Relaxed structures from a DFT study of interstitial F at the coincidence interface of Pnma NiSi(010) with two sheets of graphene

They can include metastable forms and reference structures, such as a clean host or a free molecule. Learned potentials proposed many of the starting structures, and made any amorphous part.

A periodic cell (C84FNi65Si65), relaxed in r2SCAN+rVV10 with the first 58 atoms held:
215
Lattice="5.0979 5.5565 0 -10.1958 11.1131 0 0.3987 -1.5391 21.9629" pbc="T T T"
C 0.135 -0.316 16.065
C -0.919 0.656 16.063
C 1.834 1.535 16.065
C -0.594 2.065 16.065
C 0.781 2.507 16.068
C -3.021 2.595 16.069
C -1.647 3.036 16.068
C 3.533 3.387 16.069
C 1.106 3.917 16.067
C -1.322 4.446 16.077
C 2.48 4.359 16.07
C 0.053 4.889 16.073
C -3.749 4.976 16.093
C -2.375 5.417 16.093
C 2.805 5.77 16.07
C -4.802 5.947 16.101
C 0.378 6.3 16.075
C 1.752 6.742 16.068
C -2.049 6.828 16.102
C -0.675 7.27 16.094
C -4.477 7.357 16.11
C -3.103 7.799 16.105
C -6.905 7.886 16.104
C -5.531 8.328 16.111
C -0.35 8.68 16.095
C -7.959 8.858 16.09
C 1.024 9.122 16.084
C -2.778 9.209 16.11
C -5.206 9.739 16.106
C -1.403 9.651 16.106
C -3.831 10.181 16.111
C -7.634 10.268 16.077
C -6.26 10.71 16.086
C -1.078 11.061 16.106
C -8.687 11.239 16.065
C -3.506 11.59 16.111
C -2.132 12.033 16.112
C -5.935 12.12 16.08
C -4.56 12.562 16.097
C -6.988 13.09 16.068
C -4.235 13.972 16.084
C -5.289 14.943 16.072
Si -0.189 -0.457 19.531
Si -2.741 3.088 19.543
Si 2.358 3.109 19.535
Si -5.304 5.098 19.546
Si -0.199 5.089 19.543
Si -2.754 8.647 19.548
Si -7.851 8.66 19.534
Si -5.306 10.656 19.54
Ni 0.627 1.664 19.604
Ni -1.927 6.532 19.612
Ni 3.173 6.527 19.611
Ni -4.482 7.213 19.619
Ni 0.625 7.204 19.621
Ni -7.029 12.102 19.615
Ni -1.935 12.096 19.614
Ni -4.481 12.772 19.607
Si -0.617 1.015 0.842
Si -3.17 4.693 0.838
Si 1.928 4.714 0.846
Si -5.723 6.557 0.83
Si -0.621 6.551 0.845
Si -3.171 10.245 0.827
Si -8.268 10.267 0.836
Si -5.721 12.134 0.825
Ni -2.303 2.507 0.875
Ni 0.249 3.206 0.875
Ni -7.401 8.069 0.866
Ni -2.305 8.053 0.862
Ni -4.854 8.748 0.858
Ni 0.248 8.745 0.865
Ni -7.4 13.635 0.867
Ni -4.848 14.321 0.862
Si 1.204 1.932 2.515
Si -1.354 3.781 2.523
Ni -4.773 5.275 2.5
Ni 0.333 5.288 2.526
Ni -2.222 5.958 2.516
Ni 2.888 5.981 2.524
Si -3.911 7.452 2.492
Si 1.193 7.471 2.516
Si -1.359 9.326 2.505
Si -6.449 9.358 2.496
Ni -9.854 10.863 2.508
Ni -4.763 10.852 2.487
Ni -7.305 11.543 2.501
Ni -2.221 11.516 2.499
Si -3.902 13.033 2.496
Si -6.444 14.917 2.504
Ni -7.404 8.075 4.128
Ni -4.861 8.73 4.143
Si -3.189 10.224 4.138
Ni -4.843 14.323 4.144
Si -0.606 1.02 4.173
Ni -2.309 2.51 4.183
Ni 0.254 3.202 4.173
Si -3.193 4.688 4.173
Si 1.949 4.703 4.18
Si -5.73 6.54 4.158
Si -0.635 6.553 4.178
Ni -2.33 8.042 4.153
Ni 0.226 8.733 4.164
Si -8.255 10.275 4.162
Si -5.696 12.135 4.154
Ni -7.382 13.643 4.16
Si 1.241 1.951 5.842
Si -1.353 3.792 5.84
Ni -4.803 5.237 5.83
Ni 0.335 5.28 5.81
Ni -2.255 5.953 5.822
Ni 2.894 5.983 5.826
Si -3.957 7.451 5.842
Si 1.183 7.473 5.849
Si -1.39 9.285 5.84
Si -6.424 9.387 5.77
Ni -9.844 10.865 5.807
Ni -4.754 10.869 5.823
Ni -2.256 11.501 5.751
Ni -7.279 11.574 5.806
Si -3.894 13.067 5.834
Si 3.789 3.782 5.855
Ni -7.402 8.168 7.349
Si -5.893 6.494 7.396
Si -0.577 1.021 7.484
Ni -2.281 2.523 7.469
Ni 2.833 2.559 7.54
Ni 0.282 3.186 7.485
Si -3.237 4.684 7.545
Si 1.941 4.72 7.498
Si -0.666 6.499 7.5
Ni -2.386 7.997 7.488
Ni -4.899 8.72 7.519
Ni 0.212 8.7 7.533
Si -3.171 10.203 7.463
Si -8.233 10.308 7.481
Si -5.681 12.161 7.489
Ni -4.799 14.345 7.5
Ni 0.422 -0.225 9.045
Ni -5.004 5.219 8.996
Ni 0.38 5.254 9.028
Ni -2.225 5.913 9.046
Ni 2.958 6.042 9.009
Si -1.358 3.811 9.133
Si -3.997 7.278 9.114
Si 1.224 7.367 9.064
Ni -4.633 10.963 9.066
Ni -7.271 11.562 9.064
Si 1.182 1.895 9.164
Si 3.714 4.007 9.163
Si -1.292 8.878 9.233
Si -6.431 9.527 9.179
Si -3.467 13.105 9.268
Ni -6.275 7.348 9.466
Si -2.297 10.938 9.62
Ni -5.604 13.206 9.584
F -1.177 7.853 10.486
C 0.136 -0.187 12.688
C 0.459 1.223 12.695
C 1.835 1.665 12.693
C -1.969 1.752 12.729
C -0.593 2.195 12.714
C 2.158 3.075 12.695
C 3.533 3.519 12.69
C -0.269 3.605 12.736
C 1.106 4.047 12.717
C 3.858 4.928 12.695
C 1.429 5.457 12.736
C 2.805 5.899 12.714
C -9.006 9.954 12.698
C -7.631 10.396 12.711
C -7.308 11.806 12.696
C -5.932 12.247 12.703
C -5.608 13.659 12.689
C -4.231 14.101 12.715
C -3.021 2.724 12.777
C -2.696 4.133 12.799
C -1.321 4.577 12.784
C -3.747 5.104 12.83
C -0.997 5.986 12.826
C 0.377 6.428 12.795
C -5.85 7.044 12.817
C -4.475 7.486 12.836
C 0.702 7.838 12.822
C -6.902 8.015 12.778
C -4.151 8.895 12.827
C -6.578 9.425 12.751
C -5.202 9.867 12.774
C -2.451 10.748 12.839
C -1.076 11.191 12.847
C -4.878 11.276 12.754
C -3.505 11.72 12.79
C -3.18 13.129 12.762
C -3.422 6.514 12.852
C -2.049 6.956 12.883
C -1.725 8.367 12.915
C -0.349 8.809 12.884
C -2.775 9.336 12.871
C -0.025 10.218 12.853
Si 1.61 0.402 21.144
Si -0.93 2.231 21.146
Ni -4.371 3.757 21.146
Si -3.484 5.937 21.136
Si 1.616 5.939 21.145
Si -6.041 7.804 21.141
Si -0.936 7.792 21.143
Ni -4.377 9.324 21.148
Ni -6.924 9.987 21.15
Si -3.487 11.507 21.139
Si -6.032 13.363 21.143
Ni 0.728 3.76 21.155
Ni -1.819 4.416 21.155
Ni 3.283 4.428 21.156
Ni -9.469 9.33 21.151
Ni -1.825 9.979 21.152

A slab (C84Ni65Si65), relaxed in r2SCAN+rVV10 with the first 58 atoms held:
214
Lattice="5.0979 5.5565 0 -10.1958 11.1131 0 0 0 31.92" pbc="T T F"
C -0.594 2.065 9.863
C 0.781 2.507 9.867
C -1.647 3.037 9.866
C 1.106 3.917 9.866
C -1.321 4.446 9.875
C 2.48 4.359 9.868
C 0.053 4.889 9.871
C -3.749 4.976 9.891
C -2.375 5.418 9.891
C 2.805 5.77 9.868
C -4.802 5.947 9.899
C 4.179 6.212 9.862
C 0.378 6.299 9.873
C 1.752 6.742 9.866
C -2.049 6.828 9.9
C -0.675 7.27 9.892
C -4.477 7.357 9.908
C -3.103 7.799 9.903
C -6.905 7.886 9.902
C 2.077 8.151 9.867
C -5.531 8.328 9.909
C -0.35 8.68 9.893
C -7.959 8.858 9.888
C 1.024 9.122 9.882
C -2.778 9.209 9.908
C -5.206 9.739 9.904
C -1.403 9.651 9.904
C -3.831 10.181 9.909
C -7.634 10.268 9.876
C -6.26 10.71 9.884
C -1.078 11.061 9.904
C -8.687 11.239 9.863
C -3.506 11.59 9.909
C -2.132 12.033 9.91
C -5.935 12.12 9.878
C -8.362 12.648 9.864
C -4.56 12.562 9.896
C -6.988 13.09 9.866
C -4.235 13.972 9.882
C -6.663 14.5 9.867
C -5.289 14.943 9.87
C -4.963 16.353 9.863
Si -2.741 3.088 13.341
Si 2.358 3.109 13.333
Si -0.199 5.089 13.341
Si -2.754 8.647 13.346
Si -7.851 8.66 13.332
Si -5.306 10.656 13.338
Si -0.206 10.655 13.345
Si -5.287 16.212 13.329
Ni 0.627 1.664 13.402
Ni -1.927 6.532 13.411
Ni 3.173 6.527 13.409
Ni -4.482 7.213 13.417
Ni 0.625 7.204 13.419
Ni -7.029 12.102 13.413
Ni -1.935 12.097 13.412
Ni -4.481 12.772 13.406
C 0.33 1.066 6.503
C -0.724 2.039 6.504
C 2.029 2.918 6.503
C -0.398 3.447 6.505
C 0.975 3.891 6.504
C -2.826 3.976 6.511
C -1.452 4.42 6.509
C 3.728 4.77 6.504
C -3.88 4.949 6.517
C 1.301 5.299 6.505
C 2.675 5.743 6.504
C -1.127 5.828 6.512
C 0.247 6.272 6.509
C -3.554 6.358 6.519
C -2.18 6.801 6.517
C -5.982 6.887 6.521
C 3 7.152 6.505
C -4.608 7.331 6.522
C 0.573 7.681 6.511
C -7.036 7.86 6.519
C 1.946 8.125 6.509
C -1.855 8.21 6.519
C -4.283 8.739 6.522
C -0.481 8.654 6.517
C -2.909 9.183 6.522
C -6.71 9.268 6.517
C -5.336 9.712 6.519
C -0.156 10.062 6.519
C -7.764 10.241 6.511
C -2.583 10.591 6.522
C -1.209 11.035 6.522
C -5.011 11.12 6.517
C -7.439 11.65 6.508
C -3.637 11.564 6.52
C -6.065 12.094 6.511
C -8.492 12.623 6.505
C -3.312 12.973 6.517
C -5.739 13.502 6.509
C -4.365 13.946 6.512
C -6.793 14.475 6.505
C -4.04 15.354 6.509
C -5.094 16.327 6.505
Si -0.929 2.232 14.947
Si -3.485 5.944 14.945
Si -6.044 7.806 14.945
Si -0.936 7.795 14.945
Si -3.491 11.515 14.947
Si -6.035 13.361 14.949
Ni 0.73 3.763 14.956
Ni -1.823 4.418 14.961
Ni 3.283 4.428 14.961
Si 1.618 5.945 14.952
Ni -4.38 9.329 14.954
Ni 0.727 9.318 14.953
Ni -6.929 9.99 14.956
Ni -1.83 9.982 14.956
Si -8.587 11.522 14.952
Ni -4.372 14.89 14.956
Ni 0.646 1.666 16.65
Si -2.769 3.155 16.61
Si 2.327 3.178 16.619
Si -0.218 5.013 16.616
Ni -1.902 6.523 16.632
Ni 3.2 6.529 16.646
Ni -4.461 7.213 16.634
Ni 0.646 7.206 16.639
Si -7.878 8.737 16.613
Si -2.778 8.713 16.599
Si -5.331 10.593 16.605
Si -0.229 10.579 16.602
Ni -7.004 12.102 16.648
Ni -1.907 12.096 16.635
Ni -4.458 12.784 16.641
Si -5.314 16.142 16.62
Si -0.947 2.244 18.304
Ni 0.736 3.753 18.305
Ni -1.82 4.422 18.282
Ni 3.288 4.441 18.302
Si -3.511 5.921 18.27
Si 1.599 5.936 18.295
Si -6.062 7.825 18.278
Si -0.961 7.799 18.279
Ni -4.372 9.322 18.271
Ni 0.727 9.302 18.276
Ni -6.919 10.007 18.29
Ni -1.827 9.986 18.268
Si -8.6 11.518 18.311
Si -3.507 11.503 18.28
Si -6.053 13.379 18.297
Ni -4.364 14.889 18.302
Si -2.776 3.155 19.947
Ni -1.926 6.514 19.924
Ni -4.468 7.202 19.919
Ni 0.632 7.204 19.939
Si -2.788 8.698 19.915
Si -5.313 10.601 19.942
Si -0.238 10.572 19.93
Ni -1.912 12.101 19.918
Ni -4.452 12.789 19.937
Ni 0.648 1.664 19.984
Si 2.341 3.181 19.98
Si -0.235 5.019 19.955
Ni 3.196 6.535 19.966
Si -7.866 8.744 19.964
Ni -6.996 12.114 19.968
Si -5.316 16.147 19.982
Ni -1.86 9.97 21.55
Ni 0.728 3.749 21.605
Ni -1.85 4.424 21.608
Si -3.546 5.929 21.615
Si 1.604 5.965 21.627
Si -6.026 7.831 21.577
Si -0.994 7.774 21.601
Ni -4.361 9.326 21.598
Ni 0.708 9.282 21.585
Ni -6.892 10.025 21.616
Si -3.497 11.536 21.623
Ni -4.359 14.898 21.634
Si -0.975 2.245 21.667
Ni 3.274 4.455 21.659
Si -8.575 11.529 21.669
Si -6.012 13.364 21.659
Si -0.227 5.041 23.235
Ni -1.975 6.5 23.245
Ni 0.6 7.229 23.229
Si -2.781 8.664 23.24
Si -0.381 10.499 23.185
Ni -1.901 12.158 23.174
Ni 0.645 1.647 23.335
Si 2.316 3.157 23.31
Ni -4.481 7.149 23.329
Si -7.826 8.737 23.29
Si -5.261 10.594 23.283
Ni -6.954 12.119 23.335
Ni -4.406 12.8 23.283
Si -5.342 16.172 23.326
Si -2.845 3.255 23.377
Ni 3.155 6.616 23.368
Ni 0.755 3.781 24.804
Ni 3.237 4.52 24.806
Ni 0.428 9.202 24.794
Ni -4.295 14.888 24.818
Si -0.994 2.425 24.91
Ni -1.723 4.613 24.894
Si -3.631 5.709 24.936
Ni -4.191 9.377 24.877
Ni -6.848 9.981 24.856
Si -8.573 11.423 24.935
Si 1.467 5.922 24.994
Si -6.008 7.938 25.009
Si -6.117 13.6 24.983
Si -3.062 11.465 25.097
Si -0.736 6.992 25.202
Ni -0.797 11.302 25.295
Ni -5.206 11.665 25.323
Si -1.834 9.233 25.434

A slab (C84FNi65Si65), relaxed in r2SCAN+rVV10 with the first 58 atoms held:
215
Lattice="5.0979 5.5565 0 -10.1958 11.1131 0 0 0 31.92" pbc="T T F"
C -0.594 2.065 9.863
C 0.781 2.507 9.867
C -1.647 3.036 9.866
C 1.106 3.917 9.866
C -1.322 4.446 9.875
C 2.48 4.359 9.868
C 0.053 4.889 9.871
C -3.749 4.976 9.891
C -2.375 5.417 9.891
C 2.805 5.77 9.868
C -4.802 5.947 9.9
C 4.179 6.213 9.862
C 0.378 6.3 9.873
C 1.752 6.742 9.866
C -2.049 6.828 9.9
C -0.675 7.27 9.892
C -4.477 7.357 9.908
C -3.103 7.799 9.903
C -6.905 7.886 9.902
C 2.077 8.152 9.867
C -5.531 8.328 9.909
C -0.35 8.68 9.893
C -7.959 8.858 9.888
C 1.024 9.122 9.882
C -2.778 9.209 9.908
C -5.206 9.739 9.904
C -1.403 9.651 9.904
C -3.831 10.181 9.909
C -7.634 10.268 9.876
C -6.26 10.71 9.884
C -1.078 11.061 9.904
C -8.687 11.239 9.863
C -3.506 11.59 9.909
C -2.132 12.033 9.91
C -5.935 12.12 9.878
C -8.362 12.648 9.864
C -4.56 12.562 9.895
C -6.988 13.09 9.866
C -4.235 13.972 9.882
C -6.663 14.5 9.867
C -5.289 14.943 9.87
C -4.963 16.354 9.863
Si -2.741 3.088 13.341
Si 2.358 3.109 13.333
Si -0.199 5.089 13.341
Si -2.754 8.647 13.346
Si -7.851 8.66 13.332
Si -5.306 10.656 13.338
Si -0.206 10.655 13.345
Si -5.287 16.213 13.329
Ni 0.627 1.664 13.402
Ni -1.927 6.532 13.411
Ni 3.173 6.527 13.409
Ni -4.482 7.213 13.417
Ni 0.625 7.204 13.419
Ni -7.029 12.102 13.413
Ni -1.935 12.096 13.412
Ni -4.481 12.772 13.406
C 0.407 1.113 6.505
C -0.646 2.086 6.505
C 2.107 2.965 6.505
C -0.321 3.494 6.506
C 1.053 3.938 6.505
C -2.748 4.023 6.512
C -1.374 4.467 6.51
C 3.806 4.817 6.505
C -3.802 4.996 6.518
C 1.379 5.346 6.506
C 2.753 5.79 6.505
C -1.049 5.875 6.513
C 0.325 6.319 6.51
C -3.477 6.405 6.52
C -2.103 6.848 6.518
C -5.904 6.934 6.523
C 3.078 7.198 6.506
C -4.53 7.378 6.523
C 0.65 7.728 6.512
C -6.958 7.907 6.521
C 2.024 8.171 6.51
C -1.777 8.257 6.52
C -0.403 8.7 6.518
C -4.205 8.786 6.523
C -2.831 9.23 6.523
C -6.632 9.315 6.518
C -5.259 9.759 6.521
C -0.078 10.109 6.52
C -7.686 10.288 6.513
C -2.506 10.638 6.523
C -1.132 11.082 6.523
C -4.933 11.167 6.519
C -3.559 11.611 6.521
C -7.361 11.697 6.51
C -5.987 12.14 6.513
C -8.414 12.669 6.506
C -3.234 13.02 6.519
C -5.661 13.549 6.51
C -4.287 13.992 6.513
C -6.715 14.522 6.506
C -3.962 15.401 6.51
C -5.016 16.374 6.506
Si -0.927 2.232 14.946
Si -3.485 5.944 14.944
Si -6.045 7.807 14.945
Si -0.934 7.796 14.944
Si -3.493 11.516 14.949
Si -6.036 13.362 14.948
Ni 0.733 3.762 14.955
Ni -1.821 4.417 14.96
Ni 3.284 4.427 14.961
Si 1.62 5.943 14.951
Ni -4.381 9.329 14.954
Ni 0.728 9.318 14.954
Ni -6.93 9.99 14.954
Ni -1.832 9.983 14.955
Si -8.588 11.522 14.953
Ni -4.373 14.89 14.953
Ni 0.649 1.665 16.649
Si -2.764 3.151 16.606
Si 2.331 3.181 16.624
Si -0.214 5.01 16.616
Ni -1.899 6.521 16.626
Ni 3.204 6.526 16.645
Ni -4.464 7.215 16.634
Ni 0.651 7.202 16.639
Si -7.885 8.742 16.613
Si -2.781 8.711 16.595
Si -5.335 10.595 16.604
Si -0.231 10.582 16.597
Ni -7.006 12.104 16.649
Ni -1.911 12.099 16.637
Ni -4.462 12.786 16.64
Si -5.312 16.138 16.622
Si -0.941 2.239 18.306
Ni 0.742 3.75 18.307
Ni -1.814 4.419 18.277
Ni 3.296 4.439 18.314
Si -3.508 5.914 18.258
Si 1.61 5.932 18.294
Si -6.07 7.836 18.272
Si -0.96 7.802 18.268
Ni -4.377 9.326 18.271
Ni 0.73 9.299 18.265
Ni -6.926 10.011 18.292
Ni -1.831 9.989 18.255
Si -8.605 11.52 18.316
Si -3.519 11.508 18.28
Si -6.052 13.378 18.304
Ni -4.366 14.89 18.311
Si -2.77 3.15 19.937
Si -0.228 5.02 19.95
Ni -1.924 6.512 19.906
Ni -4.468 7.202 19.895
Ni 0.636 7.204 19.924
Si -2.782 8.693 19.898
Si -5.328 10.604 19.941
Si -0.241 10.574 19.912
Ni -1.916 12.1 19.898
Ni 0.654 1.665 19.991
Si 2.345 3.185 19.993
Ni 3.205 6.532 19.974
Si -7.88 8.754 19.979
Ni -7 12.118 19.977
Ni -4.459 12.793 19.953
Si -5.307 16.139 20.01
Ni -1.852 9.963 21.533
Ni 0.73 3.759 21.609
Ni -1.851 4.428 21.593
Si -3.547 5.927 21.589
Si 1.604 5.975 21.625
Si -6.022 7.812 21.559
Si -0.992 7.771 21.581
Ni -4.36 9.314 21.564
Ni 0.709 9.281 21.559
Ni -6.893 10.026 21.634
Si -3.491 11.518 21.604
Si -0.967 2.254 21.665
Ni 3.271 4.456 21.683
Si -8.568 11.545 21.688
Si -6.026 13.357 21.694
Ni -4.363 14.909 21.691
Si -0.232 5.071 23.218
Ni -1.985 6.508 23.22
Ni 0.594 7.248 23.217
Si -2.792 8.663 23.212
Si -0.366 10.481 23.175
Ni -1.892 12.116 23.157
Si 2.309 3.153 23.336
Ni -4.481 7.137 23.296
Si -7.785 8.669 23.251
Si -5.24 10.598 23.256
Ni -4.398 12.774 23.274
Si -5.339 16.229 23.341
Ni 0.642 1.661 23.353
Si -2.861 3.282 23.367
Ni 3.147 6.638 23.364
Ni -6.968 12.12 23.41
Ni -4.248 14.894 24.702
Ni 0.74 3.831 24.783
Ni 3.249 4.526 24.79
Ni 0.412 9.192 24.799
Ni -6.819 9.93 24.786
Si -1.004 2.487 24.862
Ni -1.738 4.657 24.885
Si -3.666 5.716 24.932
Ni -4.202 9.352 24.851
Si 1.481 5.949 24.982
Si -5.992 7.896 25.018
Si -8.527 11.417 25.018
Si -6.038 13.619 24.956
Si -3.08 11.436 25.076
Si -0.746 6.975 25.191
Ni -0.827 11.266 25.302
Ni -5.226 11.636 25.324
Si -1.858 9.203 25.424
F -8.734 12.096 26.46

A slab (C84FNi65Si65), relaxed in r2SCAN+rVV10 with the first 58 atoms held:
215
Lattice="5.0979 5.5565 0 -10.1958 11.1131 0 0 0 31.92" pbc="T T F"
C -0.594 2.065 9.863
C 0.781 2.507 9.867
C -1.647 3.036 9.866
C 1.106 3.917 9.866
C -1.322 4.446 9.875
C 2.48 4.359 9.868
C 0.053 4.889 9.871
C -3.749 4.976 9.891
C -2.375 5.417 9.891
C 2.805 5.77 9.868
C -4.802 5.947 9.9
C 4.179 6.213 9.862
C 0.378 6.3 9.873
C 1.752 6.742 9.866
C -2.049 6.828 9.9
C -0.675 7.27 9.892
C -4.477 7.357 9.908
C -3.103 7.799 9.903
C -6.905 7.886 9.902
C 2.077 8.152 9.867
C -5.531 8.328 9.909
C -0.35 8.68 9.893
C -7.959 8.858 9.888
C 1.024 9.122 9.882
C -2.778 9.209 9.908
C -5.206 9.739 9.904
C -1.403 9.651 9.904
C -3.831 10.181 9.909
C -7.634 10.268 9.876
C -6.26 10.71 9.884
C -1.078 11.061 9.904
C -8.687 11.239 9.863
C -3.506 11.59 9.909
C -2.132 12.033 9.91
C -5.935 12.12 9.878
C -8.362 12.648 9.864
C -4.56 12.562 9.895
C -6.988 13.09 9.866
C -4.235 13.972 9.882
C -6.663 14.5 9.867
C -5.289 14.943 9.87
C -4.963 16.354 9.863
Si -2.741 3.088 13.341
Si 2.358 3.109 13.333
Si -0.199 5.089 13.341
Si -2.754 8.647 13.346
Si -7.851 8.66 13.332
Si -5.306 10.656 13.338
Si -0.206 10.655 13.345
Si -5.287 16.213 13.329
Ni 0.627 1.664 13.402
Ni -1.927 6.532 13.411
Ni 3.173 6.527 13.409
Ni -4.482 7.213 13.417
Ni 0.625 7.204 13.419
Ni -7.029 12.102 13.413
Ni -1.935 12.096 13.412
Ni -4.481 12.772 13.406
C 0.436 1.031 6.505
C -0.617 2.005 6.504
C 2.135 2.884 6.505
C -0.292 3.413 6.505
C -2.72 3.942 6.511
C 1.082 3.857 6.505
C -1.346 4.386 6.509
C 3.835 4.736 6.505
C -3.773 4.915 6.517
C 1.407 5.265 6.505
C 2.781 5.709 6.505
C -1.02 5.794 6.512
C 0.354 6.238 6.509
C -3.448 6.323 6.52
C -2.074 6.767 6.518
C -5.875 6.853 6.523
C 3.107 7.117 6.505
C -4.502 7.296 6.523
C 0.679 7.646 6.511
C -6.929 7.826 6.521
C 2.053 8.09 6.509
C -1.749 8.176 6.52
C -0.375 8.62 6.517
C -4.176 8.705 6.523
C -2.802 9.149 6.523
C -6.604 9.234 6.519
C -5.23 9.678 6.521
C -0.049 10.028 6.519
C -7.657 10.207 6.514
C -2.477 10.557 6.523
C -1.103 11.001 6.523
C -4.904 11.086 6.519
C -3.53 11.53 6.522
C -7.332 11.615 6.511
C -5.958 12.059 6.514
C -8.386 12.589 6.506
C -3.205 12.938 6.519
C -5.633 13.468 6.511
C -4.259 13.911 6.514
C -6.686 14.441 6.506
C -3.933 15.32 6.511
C -4.987 16.293 6.506
Si -0.929 2.232 14.946
Si -3.484 5.944 14.945
Si -6.044 7.807 14.944
Si -0.933 7.794 14.946
Si -3.492 11.514 14.947
Si -6.036 13.362 14.949
Ni 0.731 3.764 14.955
Ni -1.822 4.418 14.96
Ni 3.282 4.428 14.961
Si 1.617 5.946 14.954
Ni -4.379 9.329 14.953
Ni 0.729 9.318 14.954
Ni -6.93 9.99 14.955
Ni -1.829 9.982 14.953
Si -8.588 11.522 14.952
Ni -4.373 14.89 14.956
Ni 0.646 1.666 16.648
Si -2.768 3.155 16.608
Si 2.326 3.18 16.62
Si -0.216 5.011 16.617
Ni -1.899 6.523 16.632
Ni 3.2 6.528 16.646
Ni -4.459 7.213 16.633
Ni 0.648 7.205 16.646
Si -7.88 8.738 16.612
Si -2.776 8.713 16.596
Si -5.333 10.594 16.603
Si -0.227 10.579 16.602
Ni -7.006 12.103 16.648
Ni -1.907 12.095 16.632
Ni -4.46 12.784 16.64
Si -5.316 16.142 16.62
Si -0.948 2.244 18.303
Ni 0.736 3.753 18.308
Ni -1.816 4.422 18.28
Ni 3.287 4.439 18.308
Si -3.507 5.92 18.268
Si 1.601 5.931 18.299
Si -6.064 7.828 18.272
Si -0.958 7.801 18.279
Ni -4.373 9.322 18.267
Ni 0.733 9.303 18.278
Ni -6.923 10.009 18.288
Ni -1.826 9.987 18.262
Si -8.604 11.519 18.311
Si -3.508 11.502 18.275
Si -6.059 13.378 18.3
Ni -4.367 14.889 18.302
Ni -1.923 6.513 19.921
Ni -4.466 7.204 19.91
Ni 0.639 7.204 19.934
Si -2.786 8.7 19.907
Si -5.319 10.605 19.934
Si -0.235 10.576 19.924
Ni -1.911 12.102 19.91
Ni -4.454 12.791 19.929
Ni 0.645 1.662 19.987
Si -2.765 3.157 19.956
Si 2.331 3.182 19.989
Si -0.237 5.009 19.968
Ni 3.2 6.535 19.967
Si -7.867 8.744 19.96
Ni -7.003 12.115 19.972
Si -5.315 16.146 19.986
Ni -1.858 9.982 21.536
Ni 0.723 3.742 21.631
Ni -1.851 4.415 21.636
Si -3.544 5.93 21.608
Si 1.617 5.974 21.627
Si -6.028 7.833 21.567
Si -0.998 7.792 21.583
Ni -4.362 9.328 21.579
Ni 0.711 9.289 21.579
Ni -6.897 10.026 21.609
Si -3.496 11.539 21.612
Ni -4.358 14.895 21.634
Si -0.97 2.232 21.681
Ni 3.276 4.449 21.664
Si -8.592 11.533 21.691
Si -6.005 13.356 21.654
Si -0.232 5.099 23.2
Ni -1.988 6.535 23.227
Ni 0.591 7.257 23.207
Si -2.788 8.684 23.224
Si -0.383 10.497 23.179
Ni -1.896 12.157 23.167
Si 2.326 3.105 23.285
Ni -4.484 7.16 23.309
Si -7.819 8.734 23.284
Si -5.245 10.583 23.275
Ni -6.944 12.093 23.319
Ni -4.397 12.792 23.278
Si -5.342 16.161 23.338
Ni 0.627 1.623 23.411
Si -2.829 3.228 23.4
Ni 3.156 6.617 23.385
Ni 0.748 3.804 24.709
Ni 3.207 4.492 24.754
Ni -1.716 4.627 24.831
Ni 0.444 9.215 24.788
Ni -4.284 14.868 24.816
Si -3.625 5.724 24.907
Ni -4.183 9.38 24.881
Ni -6.825 9.965 24.852
Si -8.537 11.394 24.943
Si -0.971 2.412 24.985
Si 1.457 5.918 24.957
Si -5.992 7.929 25.009
Si -6.117 13.593 24.968
Si -3.054 11.466 25.094
Si -0.725 6.994 25.197
Ni -0.791 11.3 25.292
Ni -5.2 11.663 25.319
Si -1.82 9.229 25.415
F -1.181 1.831 26.471
